Relaxed crystal structures

CrTe (P63/mmc), relaxed in PBE:
{"group": "P6_3/mmc", "cell": {"a": 4.13, "c": 6.293}, "sites": [["Cr", "2a", 0, 0, 0], ["Te", "2c", "1/3", "2/3", 0.25]]}

CoNi (Pnma), relaxed in PBE:
{"group": "Pnma", "cell": {"a": 4.288, "b": 4.04, "c": 5.034}, "sites": [["Co", "4c", 0.0769, 0.25, 0.125], ["Ni", "4c", 0.0785, 0.25, 0.6248]]}
